Relaxed surfaces of TbSeClO3 (Pnma)

Miller indices refer to the conventional cell with roughly a = 7.3 Å, b = 7.1 Å, c = 8.9 Å. A slab's termination, or an adsorbate's site, needn't be the most stable one. Unless it was free, the lattice is the bulk crystal's, which may come from another functional.

A (010) slab (8 Cl, 24 O, 8 Se and 8 Tb atoms), relaxed in r2SCAN+rVV10:
48
Lattice="7.1281 0 0 0 8.8444 0 0 0 28.2552" pbc="T T F"
O 3.095 5.17 7.65
O 6.659 8.097 7.65
Cl 3.303 1.688 8.641
Cl 6.867 2.734 8.641
Se 1.859 5.632 8.707
Se 5.423 7.635 8.707
Tb 0.99 0.298 9.003
Tb 4.554 4.124 9.003
O 5.71 5.987 8.956
O 2.146 7.279 8.956
O 2.664 4.956 10.109
O 6.228 8.31 10.109
O 1.197 0.565 11.208
O 4.761 3.857 11.208
Tb 2.872 4.774 12.348
Tb 6.436 8.493 12.348
O 5.394 1.604 12.399
O 1.83 2.818 12.399
Cl 0.428 6.014 12.393
Cl 3.992 7.253 12.393
Se 2.168 1.184 12.503
Se 5.733 3.238 12.503
O 1.014 0.64 13.655
O 4.578 3.782 13.655
O 2.55 5.062 14.6
O 6.114 8.204 14.6
Se 1.396 5.606 15.753
Se 4.96 7.661 15.753
Tb 0.692 0.352 15.908
Cl 3.136 1.592 15.862
Cl 6.7 2.831 15.862
Tb 4.256 4.07 15.908
O 5.298 6.027 15.857
O 1.734 7.24 15.857
O 2.367 4.988 17.047
O 5.931 8.279 17.047
O 0.9 0.534 18.146
O 4.464 3.888 18.146
O 4.982 1.565 19.299
O 1.418 2.857 19.299
Tb 2.574 4.72 19.252
Tb 6.138 8.546 19.252
Se 1.705 1.21 19.548
Se 5.269 3.213 19.548
Cl 0.261 6.111 19.614
Cl 3.825 7.156 19.614
O 0.469 0.747 20.605
O 4.034 3.675 20.605

A (101) slab (8 Cl, 24 O, 8 Se and 8 Tb atoms), relaxed in r2SCAN+rVV10:
48
Lattice="6.9455 0 0 0 11.3593 0 0 0 27.2123" pbc="T T F"
O 1.736 1.188 7.79
Se 1.736 11.038 8.363
Cl 1.736 7.518 8.697
Cl 5.209 2.427 9.384
O 0.463 11.077 9.613
O 3.01 11.077 9.613
Se 1.736 3.464 9.819
Tb 5.209 11.142 10.149
O 0.491 4.554 10.346
O 2.981 4.554 10.346
O 5.209 8.955 10.465
Tb 5.209 4.822 10.704
Tb 1.736 6.491 11.033
O 1.736 2.336 11.052
O 3.997 6.735 11.279
O 6.422 6.735 11.279
Tb 1.736 0.153 11.509
Se 5.209 7.88 11.74
O 3.977 0.153 12.064
O 6.441 0.153 12.064
Cl 1.736 8.925 12.333
Cl 5.209 3.613 12.972
O 1.736 5.597 13.168
Se 5.209 0.345 13.279
Se 1.736 4.128 13.933
O 5.209 10.235 14.044
Cl 1.736 0.86 14.241
Cl 5.209 6.907 14.879
O 0.504 4.32 15.148
O 2.969 4.32 15.148
Se 1.736 7.953 15.472
Tb 5.209 4.32 15.703
O 0.524 9.097 15.933
O 2.949 9.097 15.933
O 5.209 2.137 16.16
Tb 5.209 9.342 16.179
Tb 1.736 11.01 16.509
O 1.736 6.877 16.747
O 3.964 11.278 16.866
O 6.454 11.278 16.866
Tb 1.736 4.69 17.063
Se 5.209 1.009 17.393
O 3.936 4.756 17.599
O 6.482 4.756 17.599
Cl 1.736 2.046 17.829
Cl 5.209 8.314 18.516
Se 5.209 4.794 18.849
O 5.209 3.285 19.422

A (021) slab (16 Cl, 48 O, 16 Se and 16 Tb atoms), relaxed in r2SCAN+rVV10:
96
Lattice="7.1281 0 0 0 19.0036 0 0 0 30.3743" pbc="T T F"
Cl 4.628 18.056 7.507
O 0.708 1.764 7.809
Tb 6.199 0.559 8.761
Se 1.918 1.771 8.989
O 4.261 4.755 8.953
Cl 5.84 12.658 8.996
O 5.067 2.28 9.341
O 2.524 15.17 9.378
O 1.673 3.25 9.777
Se 5.432 3.877 9.783
O 1.054 0.682 10.05
Tb 4.264 14.111 10.301
Tb 2.687 5.041 10.524
Cl 0.389 6.459 10.58
Se 1.397 15.241 10.635
O 5.989 18.381 10.658
O 5.388 15.843 10.947
O 0.717 9.98 11.037
Cl 3.959 7.405 11.178
O 4.59 3.934 11.31
O 1.632 16.787 11.275
Se 4.987 17.343 11.598
O 2.373 14.282 11.716
Tb 6.33 8.554 11.874
Tb 0.783 18.652 12.048
O 4.488 12.839 12.145
Se 1.937 9.973 12.207
O 5.181 10.317 12.541
Cl 3.18 0.87 12.57
O 2.429 4.469 12.664
O 6.072 17.419 12.918
Cl 6.729 1.963 12.981
O 1.71 11.434 13.013
Se 5.58 11.86 13.066
O 1.06 8.874 13.254
Tb 4.31 3.193 13.429
Tb 2.718 13.252 13.701
O 6.079 7.485 13.818
Se 1.416 4.541 14.068
O 5.324 4.998 14.214
O 1.067 18.038 14.242
Cl 0.299 14.399 14.275
O 4.59 12.004 14.462
Cl 3.932 15.6 14.492
O 1.766 6.075 14.629
Se 4.999 6.535 14.786
O 2.527 3.569 14.947
Tb 6.361 16.759 15.083
Tb 0.767 7.939 15.291
O 4.601 2.125 15.427
Se 2.129 18.163 15.588
O 5.362 18.622 15.746
Cl 3.197 9.098 15.882
O 2.539 12.694 15.912
O 6.061 6.659 16.132
Cl 6.829 10.299 16.099
O 1.804 0.696 16.16
Se 5.712 1.153 16.306
O 1.049 17.213 16.556
Tb 4.41 11.446 16.674
Tb 2.818 2.501 16.945
O 6.069 15.824 17.12
Se 1.548 12.838 17.308
Cl 0.399 3.731 17.393
O 5.418 13.263 17.361
O 1.056 7.279 17.456
O 4.699 1.225 17.71
Cl 3.948 4.824 17.804
O 1.947 14.38 17.833
O 2.64 11.859 18.229
Se 5.191 14.725 18.167
Tb 6.346 6.045 18.327
Tb 0.798 16.144 18.5
O 4.755 10.416 18.658
Se 2.141 7.355 18.776
O 2.538 1.76 19.065
O 5.496 7.911 19.099
Cl 3.169 17.292 19.197
O 6.412 14.718 19.337
O 1.74 8.855 19.428
O 1.139 6.317 19.717
Se 5.731 9.456 19.739
Cl 6.739 18.239 19.794
Tb 4.441 0.654 19.851
Tb 2.864 10.586 20.073
O 6.074 5.013 20.324
Se 1.696 1.817 20.591
O 5.455 2.444 20.597
O 2.061 3.414 21.033
O 4.604 9.528 20.996
O 2.867 0.939 21.421
Se 5.21 3.923 21.386
Cl 1.288 12.04 21.378
Tb 0.929 5.135 21.613
O 6.42 3.93 22.565
Cl 2.5 6.642 22.868

A (011) slab (8 Cl, 24 O, 8 Se and 8 Tb atoms), relaxed in r2SCAN+rVV10:
48
Lattice="7.1281 0 0 0 11.2457 0 0 0 25.548" pbc="T T F"
Cl 4.745 4.163 7.078
Cl 5.947 9.786 7.078
O 2.571 0.936 8.025
O 0.993 6.559 8.025
Tb 6.391 5.268 8.621
Tb 4.301 10.891 8.621
Se 1.414 0.597 9.209
Se 2.15 6.219 9.209
O 5.42 1.133 9.714
O 5.273 6.755 9.714
O 1.212 4.929 9.923
O 2.352 10.552 9.923
O 6.104 3.628 10.128
O 4.589 9.251 10.128
O 1.661 1.827 10.339
O 1.903 7.45 10.339
Se 5.029 2.423 10.724
Se 5.663 8.045 10.724
Tb 0.851 3.434 11.584
Tb 2.713 9.057 11.584
O 6.049 2.104 12.06
O 4.643 7.727 12.06
Cl 3.227 4.429 12.548
Cl 0.337 10.052 12.548
Cl 6.791 5.483 13
Cl 3.901 11.106 13
O 1.079 2.186 13.488
O 2.485 7.809 13.488
Tb 6.277 0.856 13.964
Tb 4.415 6.479 13.964
Se 2.099 1.867 14.824
Se 1.465 7.49 14.824
O 5.467 2.463 15.209
O 5.225 8.085 15.209
O 1.024 0.661 15.42
O 2.54 6.284 15.42
O 4.776 4.984 15.625
O 5.916 10.607 15.625
O 1.709 3.157 15.834
O 1.856 8.78 15.834
Se 5.714 3.693 16.339
Se 4.978 9.316 16.339
Tb 2.827 4.644 16.927
Tb 0.737 10.267 16.927
O 4.557 3.354 17.523
O 6.135 8.976 17.523
Cl 2.383 0.127 18.47
Cl 1.181 5.75 18.47

A (001) slab (8 Cl, 24 O, 8 Se and 8 Tb atoms), relaxed in r2SCAN+rVV10:
48
Lattice="6.9455 0 0 0 7.1281 0 0 0 31.8745" pbc="T T F"
Cl 5.209 4.057 7.476
Se 1.736 5.154 7.66
O 1.736 3.7 8.367
O 0.506 6.156 8.484
O 2.967 6.156 8.484
Tb 5.209 6.149 8.995
Tb 1.736 0.645 9.603
O 3.982 0.979 9.764
O 6.437 0.979 9.764
Se 5.209 2.041 10.355
O 5.209 5.221 10.95
Cl 1.736 2.836 11.17
Cl 1.736 6.545 11.942
O 5.209 1.705 12.005
Se 5.209 5.578 12.594
O 3.981 4.524 13.17
O 6.437 4.524 13.17
Tb 1.736 4.203 13.411
Tb 5.209 2.664 14.008
O 0.501 2.397 14.313
O 2.972 2.397 14.313
Se 1.736 1.33 14.86
Cl 5.209 0.26 15.356
O 1.736 5.207 15.375
O 1.736 1.643 16.5
Cl 5.209 3.824 16.518
Se 1.736 4.894 17.015
O 0.501 5.961 17.562
O 2.972 5.961 17.562
Tb 5.209 6.228 17.866
Tb 1.736 0.639 18.463
O 3.981 0.96 18.704
O 6.437 0.96 18.704
Se 5.209 2.013 19.28
Cl 1.736 2.981 19.932
O 5.209 5.269 19.87
Cl 1.736 6.4 20.704
O 5.209 1.657 20.925
Se 5.209 5.605 21.52
O 3.982 4.543 22.11
O 6.437 4.543 22.11
Tb 1.736 4.209 22.271
Tb 5.209 2.585 22.88
O 0.506 2.592 23.391
O 2.967 2.592 23.391
O 1.736 0.136 23.507
Se 1.736 1.59 24.214
Cl 5.209 0.493 24.399

A (010) slab (12 Cl, 36 O, 12 Se and 12 Tb atoms), relaxed in r2SCAN+rVV10 with the first 28 atoms held:
72
Lattice="7.1281 0 0 0 8.8444 0 0 0 35.2007" pbc="T T F"
O 1.044 0.59 13.62
O 4.608 3.832 13.62
O 2.52 5.012 14.636
O 6.084 8.254 14.636
Tb 0.755 0.34 15.864
Cl 3.197 1.598 15.864
Cl 6.761 2.824 15.864
Tb 4.319 4.083 15.864
Se 1.456 5.591 15.864
O 5.357 6.036 15.864
O 1.793 7.231 15.864
Se 5.02 7.675 15.864
O 2.52 5.012 17.092
O 6.084 8.254 17.092
O 1.044 0.59 18.108
O 4.608 3.832 18.108
Se 2.108 1.169 19.337
O 5.335 1.614 19.337
O 1.771 2.808 19.337
Se 5.672 3.253 19.337
Tb 2.809 4.762 19.337
Cl 0.367 6.02 19.337
Cl 3.931 7.246 19.337
Tb 6.374 8.505 19.337
O 1.044 0.59 20.565
O 4.608 3.832 20.565
O 2.52 5.012 21.581
O 6.084 8.254 21.581
O 2.907 5.15 7.656
O 6.471 8.117 7.656
Cl 3.163 1.684 8.615
Cl 6.727 2.738 8.615
Se 1.709 5.626 8.75
Se 5.273 7.64 8.75
O 5.56 5.986 8.949
O 1.996 7.28 8.949
Tb 0.843 0.3 8.973
Tb 4.407 4.122 8.973
O 2.568 4.978 10.133
O 6.132 8.288 10.133
O 1.082 0.607 11.169
O 4.646 3.815 11.169
Se 2.13 1.177 12.423
O 5.355 1.609 12.41
O 1.791 2.813 12.41
Se 5.694 3.245 12.423
Tb 2.816 4.778 12.375
Cl 0.376 6.016 12.418
Cl 3.94 7.25 12.418
Tb 6.38 8.489 12.375
Tb 0.748 0.356 22.825
Cl 3.189 1.594 22.783
Cl 6.753 2.828 22.783
Tb 4.312 4.067 22.825
Se 1.434 5.599 22.778
O 5.337 6.031 22.791
O 1.773 7.235 22.791
Se 4.998 7.668 22.778
O 2.482 5.029 24.031
O 6.046 8.238 24.031
O 0.996 0.556 25.068
O 4.56 3.866 25.068
Tb 2.721 4.722 26.227
Tb 6.285 8.545 26.227
O 5.132 1.564 26.251
O 1.568 2.858 26.251
Se 1.856 1.204 26.45
Se 5.42 3.218 26.45
Cl 0.401 6.106 26.586
Cl 3.965 7.161 26.586
O 0.657 0.728 27.545
O 4.221 3.694 27.545
